Relaxed structures: amorphous SiO2/HfO2 with an oxide layer of 50% Be and 50% Sc

Each slab has the added oxide between SiO2 below and HfO2 above. Learned potentials melted, quenched and relaxed it. DFT then relaxed only its middle, for up to 12 steps.

A slab (Be4Hf24O106Sc4Si24), relaxed in r2SCAN:
162
Lattice="10.5 0 0 0 10.5 0 0 0 28" pbc="T T F"
O 4.413 2.258 5.182
O 3.94 5.146 5.232
O 2.058 3.404 5.371
O 4.41 7.723 5.487
O 2.868 0.084 5.643
O 1.858 6.798 5.642
O 5.436 10.142 5.574
Si 3.628 3.621 5.716
O 9.622 7.086 5.691
O 7.02 7.79 5.848
Si 4.308 0.776 5.931
O 0.536 1.276 5.88
Si 3.434 6.524 5.968
Si 5.616 8.594 6.138
O 0.703 9.109 6.061
O 10.113 3.799 6.212
Si 0.883 2.815 6.3
O 7.891 5.193 6.321
Si 0.564 7.515 6.318
Si 8.194 6.815 6.442
Si 1.424 10.497 6.38
O 8.135 2.381 7.033
Si 8.693 3.921 6.985
O 3.928 3.719 7.305
O 4.317 1.161 7.523
O 3.536 6.479 7.578
O 1.507 2.741 7.817
O 5.439 8.671 7.754
O 0.491 7.145 7.915
O 1.609 0.13 8.002
O 8.406 7.182 8.022
O 6.822 0.281 8.051
Si 7.302 1.797 8.317
Si 4.563 2.6 8.26
O 6.127 2.892 8.357
O 8.848 4.271 8.546
Si 1.221 1.483 8.804
O 10.101 1.513 8.89
Si 6.03 9.64 8.905
Si 9.74 7.282 8.961
Si 2.951 6.358 9.081
O 2.01 4.998 9.173
O 3.912 2.901 9.703
O 9.837 8.745 9.669
O 7.831 1.792 9.859
O 7.011 8.794 9.91
O 4.864 10.166 9.917
O 4.14 5.635 10.011
O 2.343 7.555 10.01
Si 3.173 4.297 10.091
Si 8.974 4.661 10.088
O 9.752 6.106 10.093
O 1.8 1.523 10.28
Si 9.388 1.83 10.295
O 9.707 3.362 10.824
O 7.53 4.811 10.771
Si 9.925 9.468 11.133
O 9.778 0.592 11.253
Si 7.193 8.522 11.518
Si 4.668 9.964 11.529
O 2.667 4.045 11.584
Si 2.136 8.052 11.572
O 0.85 9.019 11.739
O 3.447 8.966 11.885
Sc 2.568 2.04 12.014
O 7.065 7.018 11.996
O 8.666 8.968 12.002
O 4.388 0.933 12.158
Si 7.062 5.416 12.223
O 6.023 9.411 12.212
O 5.548 5.063 12.594
O 1.982 6.848 12.675
Sc 3.7 5.008 13.044
Be 5.124 1.913 13.118
O 0.449 4.756 13.093
Be 9.557 4.163 13.186
O 8.122 4.841 13.308
O 1.313 1.558 13.395
O 3.97 2.987 13.482
O 9.303 2.74 13.75
Si 1.135 5.919 13.948
Be 10.431 1.84 14.06
O 6.161 1.915 14.248
O 2.589 5.53 14.683
Be 1.685 1.268 14.87
Sc 7.759 3.172 14.958
O 0.033 6.419 15.001
Hf 4.649 2.794 15.412
O 0.247 1.265 15.483
O 3.023 1.372 15.537
O 6.131 4.304 15.457
O 8.512 4.386 16.573
O 8.132 1.793 16.675
O 3.98 4.052 16.726
O 1.206 4.464 16.845
O 8.249 6.909 16.848
O 8.312 9.713 16.843
Hf 10.106 5.824 16.947
O 4.838 6.669 16.888
O 4.941 9.654 16.88
Hf 6.655 5.614 16.982
O 1.397 7.102 17.003
Hf 9.972 0.36 17.123
O 5.065 1.708 17.09
O 1.415 10.058 17.063
Hf 2.922 5.719 17.159
Hf 3.307 0.341 17.306
Hf 6.643 0.321 17.365
Hf 8.294 3.091 18.328
O 6.506 4.14 18.332
Hf 4.884 8.155 18.392
Hf 8.349 8.238 18.406
Sc 4.574 3.238 18.536
Hf 1.217 3.333 18.52
Hf 1.369 8.439 18.465
O 10.154 1.729 18.604
O 10.053 9.44 18.64
O 2.911 1.773 18.7
O 9.955 4.287 18.687
O 3.204 9.41 18.748
O 6.613 9.361 18.746
O 6.59 6.842 18.833
O 10.063 6.929 18.785
O 6.871 1.549 18.924
O 2.891 4.416 18.85
O 3.136 6.946 18.858
O 1.335 2.79 20.522
O 4.836 2.788 20.52
O 8.337 2.788 20.52
O 1.335 8.041 20.53
O 4.835 8.039 20.525
O 8.34 8.037 20.528
O 1.338 0.263 20.719
O 4.838 0.262 20.717
O 8.342 0.261 20.72
O 1.338 5.515 20.722
O 4.836 5.514 20.721
O 8.339 5.513 20.72
Hf 3.088 1.377 21.005
Hf 6.59 1.376 21.004
Hf 10.089 1.377 21.007
Hf 3.087 6.629 21.013
Hf 6.589 6.626 21.011
Hf 10.088 6.629 21.014
Hf 1.337 4.041 22.108
Hf 4.837 4.039 22.106
Hf 8.338 4.039 22.106
Hf 1.338 9.293 22.112
Hf 4.838 9.292 22.109
Hf 8.34 9.291 22.111
O 3.09 2.746 22.476
O 6.588 2.747 22.474
O 10.085 2.745 22.479
O 3.086 5.187 22.536
O 6.588 5.187 22.534
O 10.088 5.186 22.536
O 3.093 7.998 22.485
O 6.585 7.998 22.479
O 10.086 7.996 22.488
O 3.087 10.439 22.532
O 6.59 10.439 22.531
O 10.09 10.438 22.535

A slab (Be4Hf24O106Sc4Si24), relaxed in r2SCAN:
162
Lattice="10.5 0 0 0 10.5 0 0 0 28" pbc="T T F"
O 0.461 9.756 5.04
O 0.655 1.933 5.145
O 9.621 7.134 5.235
O 3.019 0.403 5.473
O 9.746 4.379 5.539
Si 1.363 0.512 5.649
Si 9.87 8.713 5.733
O 8.379 9.39 5.723
Si 10.28 2.947 6.13
Si 9.252 5.818 6.183
O 5.738 10.232 6.152
Si 4.124 10.233 6.53
O 7.651 5.815 6.588
O 3.642 8.702 6.591
O 8.962 2.128 6.668
O 4.944 6.432 6.666
Si 7.14 9.61 6.78
O 2.16 6.698 7.129
O 0.056 8.493 7.186
O 1.25 0.537 7.265
Si 3.674 7.267 7.301
O 0.745 3.134 7.445
Si 6.43 6.566 7.381
O 6.796 8.162 7.444
O 10.139 5.967 7.539
Si 0.728 7.141 7.782
O 7.773 0.113 7.894
O 4.055 0.388 8.023
Si 8.644 1.46 8.12
Si 0.999 1.764 8.302
O 10.063 1.329 8.912
O 6.143 5.999 8.902
O 3.961 7.389 8.896
O 7.794 2.362 9.194
O 2.21 1.801 9.324
Si 3.235 0.532 9.402
O 0.93 7.108 9.395
O 2.43 9.633 9.725
Si 5.125 6.803 9.883
O 4.068 0.91 10.728
O 4.428 5.635 10.745
Si 7.975 2.445 10.824
O 5.697 7.947 10.845
Si 0.814 6.556 10.917
O 0.243 10.2 10.92
Si 1.582 9.343 11.074
O 9.85 6.001 11.246
O 9.203 3.469 11.254
O 8.486 0.986 11.369
O 1.953 5.544 11.503
O 6.667 2.85 11.63
O 1.108 7.941 11.73
Si 9.646 0.127 12.021
Si 3.48 5.853 12.014
Si 9.101 4.838 12.118
Si 3.731 0.554 12.272
O 2.587 9.797 12.302
O 7.58 5.161 12.523
O 8.981 9.277 12.638
Be 6.672 3.921 12.685
O 3.571 7.332 12.674
Sc 5.346 8.526 12.68
O 5.047 10.456 12.902
O 2.751 1.589 13.076
O 4.156 4.884 13.108
O 0.043 0.891 13.153
O 9.871 4.817 13.595
Si 1.435 1.119 13.942
O 6.991 8.038 13.933
Si 8.477 8.724 14.062
O 6.096 3.564 14.187
Sc 2.537 8.415 14.25
Be 9.247 6.01 14.424
Si 4.742 4.429 14.535
O 9.522 7.572 14.636
O 4.374 8.541 14.735
O 1.073 2.43 14.859
O 1.744 10.386 14.98
O 3.536 3.504 15.053
O 8.405 9.924 15.105
Be 6.598 2.362 15.164
Sc 9.6 3.572 15.456
O 8.138 2.178 15.565
O 8.521 5.361 15.581
O 5.121 5.633 15.578
Sc 5.849 7.713 15.611
O 1.538 7.377 15.655
O 5.463 1.583 15.825
Si 2.171 3.269 15.821
Be 0.053 7.864 15.96
O 1.111 4.481 16.062
Hf 8.513 0.345 16.82
O 10.419 9.293 16.805
O 6.314 9.299 16.859
O 2.446 2.157 17.011
Hf 1.425 0.194 17.222
Hf 5.107 0.391 17.288
O 10.203 1.395 17.309
O 10.186 6.842 17.273
O 6.698 6.893 17.343
O 3.288 9.925 17.302
O 3.293 4.582 17.365
Hf 1.747 5.994 17.365
O 3.517 7.098 17.441
Hf 8.409 5.675 17.523
O 9.457 4 17.553
O 6.831 4.372 17.754
Hf 5.034 5.553 17.833
O 6.966 1.092 17.868
O 8.495 9.453 18.56
Hf 10.204 8.302 18.777
Hf 6.714 8.389 18.802
Hf 6.575 2.775 18.905
Hf 10.355 2.806 18.873
Hf 3.07 3.144 18.858
O 1.329 4.257 18.875
Hf 3.292 8.505 18.869
O 1.383 9.507 18.898
O 4.757 1.675 19.018
O 5.066 9.49 19.114
O 1.508 7.007 19.201
O 1.534 1.648 19.307
O 4.871 4.139 19.254
O 8.498 6.908 19.29
O 8.493 2.176 19.441
O 5.085 6.939 19.364
O 3.22 2.895 20.969
O 6.721 2.896 20.969
O 10.222 2.894 20.972
O 3.223 8.146 20.967
O 6.725 8.147 20.966
O 10.225 8.147 20.965
O 3.222 0.368 21.162
O 6.724 0.37 21.163
O 10.222 0.367 21.165
O 3.223 5.619 21.165
O 6.72 5.619 21.164
O 10.219 5.619 21.166
Hf 1.471 6.732 21.449
Hf 1.471 1.482 21.453
Hf 4.973 1.483 21.451
Hf 8.473 1.484 21.454
Hf 4.972 6.734 21.45
Hf 8.47 6.732 21.452
Hf 3.221 4.146 22.554
Hf 6.719 4.146 22.554
Hf 10.22 4.146 22.555
Hf 3.222 9.397 22.551
Hf 6.723 9.397 22.551
Hf 10.222 9.394 22.553
O 1.472 2.851 22.926
O 4.971 2.85 22.924
O 8.473 2.852 22.926
O 1.471 8.101 22.92
O 4.974 8.102 22.922
O 8.472 8.101 22.922
O 1.472 0.042 22.979
O 4.971 0.042 22.976
O 8.471 0.043 22.981
O 1.471 5.292 22.977
O 4.971 5.292 22.978
O 8.468 5.292 22.98

A slab (Be4Hf24O106Sc4Si24), relaxed in r2SCAN:
162
Lattice="10.5 0 0 0 10.5 0 0 0 28" pbc="T T F"
O 3.448 8.718 5.042
O 0.634 7.739 5.196
O 6.03 9.548 5.171
O 8.596 8.468 5.53
O 4.009 0.845 5.638
O 7.993 0.663 5.803
Si 2.166 7.961 5.767
Si 4.506 9.771 5.753
O 9.42 3.087 5.921
Si 7.485 9.611 5.944
O 9.349 5.873 6.013
O 2.666 6.396 5.994
O 3.148 3.468 6.105
Si 9.773 7.464 6.086
O 10.472 0.589 6.187
Si 9.185 1.55 6.481
Si 3.411 1.947 6.7
Si 9.834 4.478 6.727
Si 2.521 4.906 6.702
O 0.948 4.583 6.875
O 1.863 9.152 6.882
Si 1.078 0.036 7.243
O 2.069 1.305 7.359
O 4.611 9.432 7.35
O 7.209 9.273 7.507
O 10.144 7.732 7.663
O 4.399 2.02 7.998
O 8.902 1.745 8.081
O 3.348 5.159 8.059
O 9.188 4.302 8.215
Si 5.838 8.989 8.305
O 0.243 10.16 8.583
O 5.655 7.423 8.693
Si 8.391 3.019 8.934
O 6.757 2.883 8.956
Si 0.013 8.591 8.969
Si 5.205 2.496 9.312
O 6.277 9.949 9.53
Si 3.458 4.947 9.66
O 1.276 7.927 9.809
O 4.608 3.859 9.94
O 9.471 8.235 10.2
Si 5.022 7.455 10.262
O 4.867 1.337 10.428
O 2.093 4.451 10.361
O 3.873 6.345 10.368
O 8.847 2.938 10.472
O 4.404 8.94 10.722
Si 5.342 10.323 10.775
Si 0.229 7.564 11.058
O 6.224 7.128 11.275
O 0.269 5.995 11.408
Si 1.281 4.768 11.734
Si 9.293 2.967 12.01
O 0.308 3.524 12.097
O 6.168 10.472 12.145
O 0.514 8.365 12.413
O 9.161 1.511 12.704
Si 6.844 7.155 12.758
O 8.428 7.266 12.766
O 8.284 3.928 12.869
O 2.289 5.038 12.969
O 3.214 10.096 13.438
O 6.38 5.773 13.492
Si 6.509 9.961 13.634
O 6.202 8.361 13.667
Sc 1.772 8.822 13.815
Si 7.164 4.429 13.917
Be 3.255 5.583 14.011
O 8.093 10.137 13.991
O 3.672 2.184 14.122
Sc 9.318 8.395 14.081
Si 9.532 0.857 14.17
O 6.061 3.366 14.305
O 0.061 10.115 14.289
Si 3.913 0.585 14.463
O 0.198 2.165 14.549
Be 4.583 3.389 14.494
O 2.939 7.028 14.559
O 5.502 0.239 14.658
O 0.477 7.71 14.991
O 3.649 4.491 15.201
Sc 2.015 2.658 15.333
O 8.126 4.768 15.263
O 8.749 1.389 15.625
O 0.731 4.391 15.62
Hf 1.449 6.232 15.709
Hf 9.542 3.287 15.846
O 8.436 7.497 15.815
O 3.097 0.585 15.895
Be 8.139 6.048 16.152
O 0.26 2.291 17.218
O 2.755 2.864 17.275
O 2.78 6.213 17.317
O 0.247 6.638 17.338
O 5.316 2.815 17.433
O 5.363 6.211 17.413
O 7.896 9.755 17.422
O 4.965 9.643 17.504
O 10.415 9.721 17.479
Hf 4.005 4.463 17.632
Hf 9.111 0.899 17.688
Sc 4.015 1.129 17.65
O 8.414 3.07 17.676
O 8.29 5.837 17.704
Hf 4.144 7.84 17.74
Hf 9.1 8.033 17.662
Be 8.836 4.462 18.571
O 2.438 8.206 18.768
O 2.385 0.874 18.869
Hf 1.311 2.716 18.872
Hf 6.486 9.78 18.917
Hf 6.611 2.766 18.995
Hf 6.648 6.136 19.035
Hf 1.273 6.236 18.963
Hf 1.157 9.768 19.035
O 7.652 1.015 19.117
O 2.421 4.491 19.089
O 7.605 7.956 19.088
O 10.337 4.502 19.252
O 5.18 0.998 19.409
O 10.362 1.009 19.434
O 5.116 4.511 19.386
O 5.112 7.878 19.438
O 10.4 7.961 19.468
O 7.641 4.442 19.597
O 1.014 2.736 21.082
O 6.263 2.726 21.083
O 1.016 6.224 21.077
O 6.265 6.228 21.08
O 1.016 9.727 21.081
O 6.266 9.722 21.082
O 3.738 2.726 21.276
O 8.986 2.731 21.273
O 3.74 6.226 21.273
O 8.989 6.228 21.27
O 3.74 9.725 21.273
O 8.992 9.731 21.276
Hf 4.855 0.975 21.567
Hf 10.104 0.981 21.566
Hf 4.855 4.477 21.566
Hf 10.107 4.479 21.563
Hf 4.858 7.975 21.566
Hf 10.107 7.977 21.561
Hf 2.27 2.727 22.664
Hf 7.52 2.728 22.666
Hf 2.271 6.225 22.662
Hf 7.523 6.226 22.663
Hf 2.271 9.724 22.664
Hf 7.521 9.726 22.665
O 0.977 0.983 23.035
O 6.227 0.976 23.036
O 0.979 4.483 23.039
O 6.23 4.48 23.036
O 0.979 7.976 23.033
O 6.23 7.977 23.04
O 3.417 0.974 23.089
O 8.668 0.979 23.091
O 3.42 4.476 23.09
O 8.671 4.478 23.089
O 3.42 7.975 23.09
O 8.671 7.976 23.086

A slab (Be4Hf24O106Sc4Si24), relaxed in r2SCAN:
162
Lattice="10.5 0 0 0 10.5 0 0 0 28" pbc="T T F"
O 6.463 9.793 5.197
O 0.962 0.732 5.25
O 8.982 10.395 5.257
O 8.366 7.775 5.434
O 3.79 0.089 5.478
O 9.45 2.54 5.498
O 7.145 3.904 5.577
O 9.337 5.275 5.807
Si 7.912 9.303 5.776
Si 9.97 1.032 5.858
O 4.889 5.607 5.881
O 4.597 8.189 5.925
Si 5.062 9.721 6.035
Si 2.286 0.317 6.114
O 4.737 3.018 6.121
Si 8.681 3.822 6.145
Si 5.747 4.28 6.312
Si 9.066 6.73 6.489
Si 4.341 6.861 6.786
O 0.046 7.358 6.819
O 1.889 9.407 6.826
O 2.49 1.681 6.988
O 2.732 6.909 7.131
Si 3.699 2.698 7.31
Si 1.471 7.931 7.383
O 7.829 9.237 7.409
O 9.979 0.842 7.474
O 5.452 10.163 7.574
O 8.011 6.479 7.749
O 8.748 3.639 7.765
O 3.157 4.156 7.851
O 6.177 4.528 7.863
O 5.326 6.929 8.095
O 7.571 0.917 8.526
O 4.516 2.015 8.529
O 0.675 4.201 8.489
Si 6.609 5.971 8.47
Si 6.807 9.943 8.464
Si 9.152 0.962 8.845
Si 9.703 3.887 9.005
O 1.407 7.946 9.023
Si 2.143 4.124 9.117
O 9.566 2.39 9.692
O 2.421 2.68 9.863
O 9.319 5.071 9.971
O 2.199 5.46 9.988
O 6.412 9.591 10.001
O 9.589 10.439 9.973
Si 4.002 2.145 10.085
O 6.935 5.909 10.065
Si 1.889 7.024 10.3
O 8.691 7.768 10.516
Si 8.43 6.215 10.728
O 4.531 0.759 10.771
O 3.331 7.475 10.918
Si 6.052 0.243 11.151
O 7.239 1.323 11.175
O 4.446 3.264 11.171
Sc 10.075 8.913 11.236
O 0.765 7.3 11.408
Sc 9.115 1.682 11.631
O 8.925 5.87 12.269
O 10.305 0.273 12.381
Si 3.709 6.833 12.357
O 3.541 5.252 12.518
Si 3.751 3.66 12.62
O 9.937 3.246 12.688
O 5.246 7.219 12.689
O 5.999 10.211 12.732
O 2.333 2.992 13.013
Be 8.919 4.443 13.012
Be 9.952 6.712 13.183
O 9.698 8.282 13.344
Be 0.838 2.804 13.362
O 2.698 7.461 13.47
O 4.96 3.305 13.686
O 7.568 4.368 13.701
O 7.232 1.881 13.766
Be 8.299 8.537 13.903
Si 6.745 0.368 14.034
Si 6.516 3.311 14.195
Si 5.746 7.289 14.218
Sc 10.22 10.418 14.226
O 8.155 10.054 14.276
O 10.42 5.795 14.408
O 7.282 7.596 14.373
O 0.421 1.839 14.702
O 4.832 8.503 14.94
O 5.384 5.93 15.042
Sc 2.701 8.161 15.16
O 5.914 0.437 15.434
O 1.099 9.468 15.399
O 6.388 3.243 15.844
Hf 0.135 5.519 16.258
O 1.413 3.878 16.477
Hf 0.172 2.257 16.59
O 9.344 3.803 16.611
O 1.352 7.184 16.558
O 3.822 0.197 16.729
O 9.643 0.256 16.751
O 3.834 7.232 16.81
O 9.312 7.174 16.758
Hf 5.383 1.854 16.914
O 4.192 3.7 16.944
Hf 5.21 5.544 16.93
Hf 5.198 9.081 16.878
Hf 0.052 8.813 16.987
O 6.357 7.503 17.384
O 6.496 10.256 17.789
O 1.606 1.839 18.002
O 6.888 5.208 18.012
O 6.968 2.129 18.159
Hf 2.657 3.74 18.211
Hf 8.247 0.395 18.304
Hf 8.205 3.74 18.276
Hf 8.045 7.025 18.293
Hf 2.788 0.23 18.384
Hf 2.586 7.112 18.361
O 1.478 9.066 18.358
O 1.54 5.429 18.453
O 9.462 2.061 18.734
O 4.09 9.001 18.75
O 9.096 8.956 18.68
O 4.115 1.88 18.768
O 4.064 5.544 18.765
O 9.298 5.46 18.813
O 2.93 0.234 20.425
O 8.183 0.24 20.411
O 2.931 3.724 20.432
O 8.183 3.736 20.411
O 2.933 7.222 20.424
O 8.185 7.234 20.408
O 0.208 0.236 20.62
O 5.454 0.236 20.608
O 0.209 3.734 20.623
O 5.456 3.734 20.614
O 0.211 7.237 20.615
O 5.457 7.232 20.605
Hf 4.336 1.984 20.91
Hf 9.592 1.986 20.903
Hf 4.338 5.482 20.91
Hf 9.594 5.486 20.899
Hf 4.34 8.982 20.902
Hf 9.595 8.986 20.9
Hf 1.676 0.232 22.011
Hf 6.924 0.237 21.993
Hf 1.674 3.731 22.016
Hf 6.928 3.737 21.996
Hf 1.675 7.231 22.009
Hf 6.927 7.236 21.991
O 0.524 1.984 22.44
O 2.967 1.977 22.389
O 5.775 1.986 22.43
O 8.214 1.99 22.368
O 0.523 5.486 22.436
O 2.966 5.481 22.384
O 5.776 5.489 22.43
O 8.215 5.49 22.363
O 0.524 8.984 22.437
O 2.967 8.978 22.373
O 5.776 8.986 22.423
O 8.214 8.987 22.361

A slab (Be4Hf24O106Sc4Si24), relaxed in r2SCAN:
162
Lattice="10.5 0 0 0 10.5 0 0 0 28" pbc="T T F"
O 3.967 4.629 5.125
O 3.258 1.998 5.36
O 1.226 3.705 5.416
O 4.621 7.228 5.458
Si 2.859 3.557 5.72
O 6.643 5.344 5.788
Si 5.016 5.669 5.872
O 6.356 9.007 6.122
O 9.648 1.973 6.188
O 9.304 4.615 6.168
O 8.404 7.239 6.226
O 3.869 9.921 6.177
O 8.76 9.915 6.349
Si 10.417 3.417 6.399
Si 4.815 8.59 6.392
Si 3.644 0.997 6.607
Si 8.084 5.656 6.553
Si 7.81 8.662 6.754
Si 8.967 0.831 7.137
O 5.014 1.647 7.195
O 2.965 3.715 7.331
O 4.716 5.544 7.45
O 2.458 1.23 7.749
O 7.546 1.38 7.695
O 0.539 3.223 7.917
O 4.599 8.04 7.921
O 2.336 6.853 8.105
O 8.011 5.58 8.181
Si 6.07 1.26 8.342
Si 2.073 2.758 8.284
Si 3.93 6.607 8.347
O 9.85 0.458 8.431
O 7.625 8.585 8.387
O 5.637 10.237 8.711
O 10.43 6.488 8.905
O 0.984 8.976 8.997
Si 1.254 7.364 9.293
Si 9.067 5.761 9.441
Si 6.578 9.149 9.46
O 5.962 2.241 9.573
Si 0.284 10.281 9.55
O 2.308 3.071 9.835
O 9.203 4.189 9.923
O 4.093 6.309 9.935
O 1.433 0.707 10.191
O 6.12 7.797 10.165
O 7.164 10.021 10.701
O 8.609 6.556 10.819
O 9.796 10.014 10.81
Be 6.482 2.182 10.924
O 1.58 7.159 10.871
O 8.237 1.783 10.992
Si 1.657 2.098 10.955
Si 5.082 6.957 11.009
Si 9.219 3.167 11.143
Si 8.46 0.145 11.391
O 0.195 2.642 11.457
O 5.683 5.712 11.865
O 4.575 8.057 12.117
O 2.57 2.057 12.24
O 5.704 2.387 12.18
O 8.491 3.768 12.441
Si 9.062 6.655 12.406
O 10.242 5.59 12.706
Sc 1.269 6.804 12.837
O 9.817 8.018 12.9
O 8.414 10.364 12.972
Si 6.251 5.789 13.372
O 7.706 6.472 13.355
Si 5.659 2.768 13.694
O 2.445 5.114 13.687
Si 4.503 8.13 13.725
Sc 2.474 3.119 13.796
Be 9.565 9.308 13.817
O 6.346 4.279 14.014
O 2.958 8.104 14.13
O 5.128 6.643 14.246
Hf 8.483 3.135 14.265
O 9.78 1.753 14.414
O 6.887 1.9 14.414
O 4.293 2.674 14.507
O 0.511 9.958 14.451
O 5.338 9.235 14.565
Sc 7.056 10.31 14.579
O 1.793 1.665 15.131
O 8.559 9.207 15.138
O 1.133 6.996 15.184
Sc 2.942 6.196 15.273
Si 0.315 0.97 15.422
Be 3.09 1.304 15.924
Hf 1.435 8.788 15.945
O 8.628 4.172 15.953
O 3.254 10.329 16.43
Be 7.218 4.188 16.609
O 6.706 10.491 16.645
O 0.137 10.377 16.695
O 10.381 2.145 16.811
O 6.192 5.258 16.812
O 3.314 7.792 16.803
O 3.518 2.29 17.035
O 3.294 5.151 16.988
O 6.63 2.828 17.105
O 6.709 7.939 17.053
O 10.231 8.007 17.065
Hf 4.971 9.161 17.068
Hf 8.446 9.041 17.15
Hf 4.79 3.85 17.551
Hf 9.673 3.787 17.722
O 0.603 5.066 17.952
O 8.46 5.348 18.342
Hf 6.795 1.274 18.41
O 5.029 0.014 18.535
O 8.55 0.07 18.47
Hf 6.694 6.433 18.469
Hf 3.328 6.557 18.51
Hf 0.032 0.918 18.577
Hf 3.187 1.062 18.616
Hf 10.228 6.705 18.572
O 1.66 10.315 18.75
O 4.923 7.832 18.858
O 1.462 2.378 19.039
O 8.655 2.553 18.994
O 4.952 5.267 18.993
O 1.573 7.457 19.04
O 8.427 7.805 18.983
O 5.025 2.494 19.081
O 3.268 1.314 20.666
O 6.765 1.315 20.664
O 10.263 1.313 20.661
O 3.267 6.564 20.664
O 6.761 6.564 20.666
O 10.266 6.563 20.662
O 3.269 3.841 20.857
O 6.762 3.841 20.858
O 10.267 3.839 20.857
O 3.268 9.09 20.858
O 6.764 9.092 20.856
O 10.265 9.091 20.857
Hf 1.518 2.725 21.145
Hf 5.015 2.723 21.149
Hf 8.514 2.725 21.146
Hf 1.516 7.976 21.143
Hf 5.016 7.973 21.147
Hf 8.515 7.976 21.146
Hf 3.268 0.06 22.249
Hf 6.766 0.061 22.248
Hf 10.267 0.063 22.246
Hf 3.268 5.31 22.248
Hf 6.765 5.309 22.25
Hf 10.267 5.31 22.245
O 1.512 1.356 22.618
O 5.019 1.354 22.624
O 8.518 1.355 22.621
O 1.513 6.604 22.615
O 5.016 6.603 22.622
O 8.517 6.602 22.616
O 1.519 4.162 22.672
O 5.014 4.16 22.679
O 8.515 4.161 22.672
O 1.518 9.415 22.67
O 5.017 9.411 22.675
O 8.515 9.412 22.672

A slab (Be4Hf24O106Sc4Si24), relaxed in r2SCAN:
162
Lattice="10.5 0 0 0 10.5 0 0 0 29" pbc="T T F"
O 2.502 4.258 5.472
O 5.231 5.897 5.695
O 10.445 3.09 5.891
Si 3.899 4.96 6.122
O 7.493 2.953 6.316
O 4.702 3.563 6.45
O 7.966 6.501 6.351
Si 1.437 3.488 6.486
Si 9.06 3.06 6.831
Si 6.396 6.218 6.839
O 0.376 6.528 6.864
O 2.119 2.193 7.15
O 3.147 6.063 7.095
Si 6.14 3.351 7.199
Si 9.309 6.097 7.234
O 9.16 4.525 7.476
O 5.918 7.503 7.694
O 1.319 4.409 7.845
O 6.425 4.864 7.776
Si 1.668 5.991 7.785
O 9.197 1.808 7.865
O 5.834 2.175 8.268
O 5.696 10.062 8.433
O 3.481 0.656 8.514
Si 2.323 1.757 8.702
O 9.209 6.753 8.682
Si 5.029 0.92 8.933
Si 6.169 8.598 8.854
O 7.749 8.847 9.045
O 0.892 1.212 9.224
Si 9.854 1.72 9.347
O 1.892 6.64 9.265
O 3.019 2.816 9.715
Si 8.848 7.901 9.684
O 10.11 8.742 10.214
O 9.072 0.636 10.277
O 9.799 3.111 10.252
O 5.629 8.163 10.293
O 4.955 1.188 10.539
Si 1.593 6.178 10.84
O 8.135 7.196 10.904
Si 3.838 2.27 11.031
O 0.119 5.495 11.119
O 4.816 5.884 11.055
Si 9.811 10.012 11.188
O 2.503 4.948 11.345
Si 9.732 4.149 11.512
Si 5.417 7.258 11.6
O 0.698 0.081 11.689
O 1.94 7.515 11.735
O 4.62 3.429 11.797
O 8.237 4.778 11.766
O 2.723 1.713 12.022
Si 3.973 4.888 12.022
Si 8.018 6.305 12.201
O 8.899 9.49 12.446
O 4.46 8.15 12.504
Si 1.783 0.635 12.736
O 6.545 6.768 12.706
Si 2.898 8.269 12.838
O 9.982 3.45 12.989
O 2.766 9.873 13.003
O 9.025 6.881 13.349
O 3.93 5.296 13.55
Si 9.05 8.481 13.724
O 1.044 1.181 14.02
O 2.683 7.694 14.298
Si 9.198 3.242 14.44
O 7.581 3.465 14.42
Be 4.552 0.555 14.509
O 10.417 8.798 14.499
O 6.018 0.383 14.603
O 7.789 8.68 14.743
O 3.479 1.43 14.911
Be 6.48 9.479 15.016
O 9.156 1.713 15.12
Be 1.33 7.998 15.149
Sc 3.25 5.908 15.246
Sc 0.25 0.176 15.427
Sc 7.06 1.958 15.543
O 9.755 4.301 15.58
O 1.213 6.466 15.601
O 2.564 3.937 15.788
Si 3.552 2.642 15.939
Sc 6.768 6.983 15.887
O 5.602 8.638 15.937
Be 0.271 5.401 16.009
O 1.708 9.345 16.01
O 5.159 2.95 16.098
O 5.264 5.791 16.069
O 7.489 5.425 17.349
O 7.199 0.056 17.511
O 10.314 0.176 17.46
O 3.101 2.27 17.485
O 7.375 2.821 17.482
Hf 5.694 4.36 17.538
O 0.268 5.287 17.601
O 3.663 7.788 17.734
O 7.352 7.952 17.676
O 3.809 10.334 17.712
O 0.212 2.78 17.762
Hf 9.068 4.034 17.91
O 3.725 4.916 17.898
O 0.115 8.131 17.861
Hf 2.081 9.157 17.92
Hf 5.445 9.21 17.952
Hf 1.926 3.978 18.057
Hf 8.914 9.351 18.143
Hf 7.128 1.45 19.136
Hf 3.725 1.287 19.188
Hf 0.156 1.363 19.183
Hf 3.745 6.488 19.25
Hf 7.325 6.614 19.24
Hf 0.258 6.674 19.234
O 1.856 0.215 19.267
O 5.657 5.495 19.284
O 5.396 2.739 19.358
O 9.017 5.456 19.403
O 5.524 0.209 19.458
O 1.917 5.462 19.488
O 8.884 0.241 19.559
O 8.897 2.788 19.595
O 5.501 7.989 19.624
O 1.99 2.736 19.69
O 1.975 7.953 19.684
O 8.917 8.021 19.723
O 0.202 1.613 21.319
O 3.7 1.613 21.319
O 7.202 1.615 21.318
O 0.203 6.863 21.321
O 3.701 6.863 21.322
O 7.205 6.864 21.321
O 0.208 4.14 21.515
O 3.706 4.14 21.515
O 7.207 4.142 21.513
O 0.206 9.389 21.515
O 3.705 9.389 21.515
O 7.206 9.39 21.512
Hf 1.956 3.025 21.805
Hf 5.457 3.026 21.802
Hf 8.957 3.027 21.803
Hf 1.955 8.275 21.806
Hf 5.456 8.277 21.804
Hf 8.956 8.276 21.805
Hf 0.206 0.362 22.903
Hf 3.707 0.362 22.903
Hf 7.207 0.363 22.901
Hf 0.208 5.612 22.905
Hf 3.708 5.61 22.905
Hf 7.208 5.611 22.904
O 1.952 1.655 23.278
O 5.454 1.656 23.274
O 8.953 1.656 23.274
O 1.959 4.463 23.33
O 5.459 4.465 23.329
O 8.957 4.465 23.328
O 1.953 6.905 23.28
O 5.454 6.906 23.276
O 8.956 6.906 23.278
O 1.957 9.714 23.329
O 5.458 9.715 23.328
O 8.956 9.714 23.328
